Relaxed crystal structures

CaHg (Pm-3m), relaxed in r2SCAN:
{"group": "Pm-3m", "cell": {"a": 3.755}, "sites": [["Ca", "1a", 0, 0, 0], ["Hg", "1b", 0.5, 0.5, 0.5]]}

CaTl (Pm-3m), relaxed in r2SCAN:
{"group": "Pm-3m", "cell": {"a": 3.857}, "sites": [["Ca", "1a", 0, 0, 0], ["Tl", "1b", 0.5, 0.5, 0.5]]}

CaSi (Cmcm), relaxed in r2SCAN:
{"group": "Cmcm", "cell": {"a": 4.546, "b": 10.69, "c": 3.902}, "sites": [["Ca", "4c", 0, 0.1383, 0.25], ["Si", "4c", 0, 0.4314, 0.25]]}

CaPb (P4/mmm), relaxed in r2SCAN:
{"group": "P4/mmm", "cell": {"a": 3.579, "c": 4.596}, "sites": [["Ca", "1a", 0, 0, 0], ["Pb", "1d", 0.5, 0.5, 0.5]]}

CaCd (Pm-3m), relaxed in PBE:
{"group": "Pm-3m", "cell": {"a": 3.848}, "sites": [["Ca", "1a", 0, 0, 0], ["Cd", "1b", 0.5, 0.5, 0.5]]}
